Relaxed crystal structures

NiSi2 (Pnnm), relaxed in r2SCAN:
{"group": "Pnnm", "cell": {"a": 5.534, "b": 5.598, "c": 2.607}, "sites": [["Ni", "2a", 0, 0, 0], ["Si", "4g", 0.1784, 0.3802, 0]]}
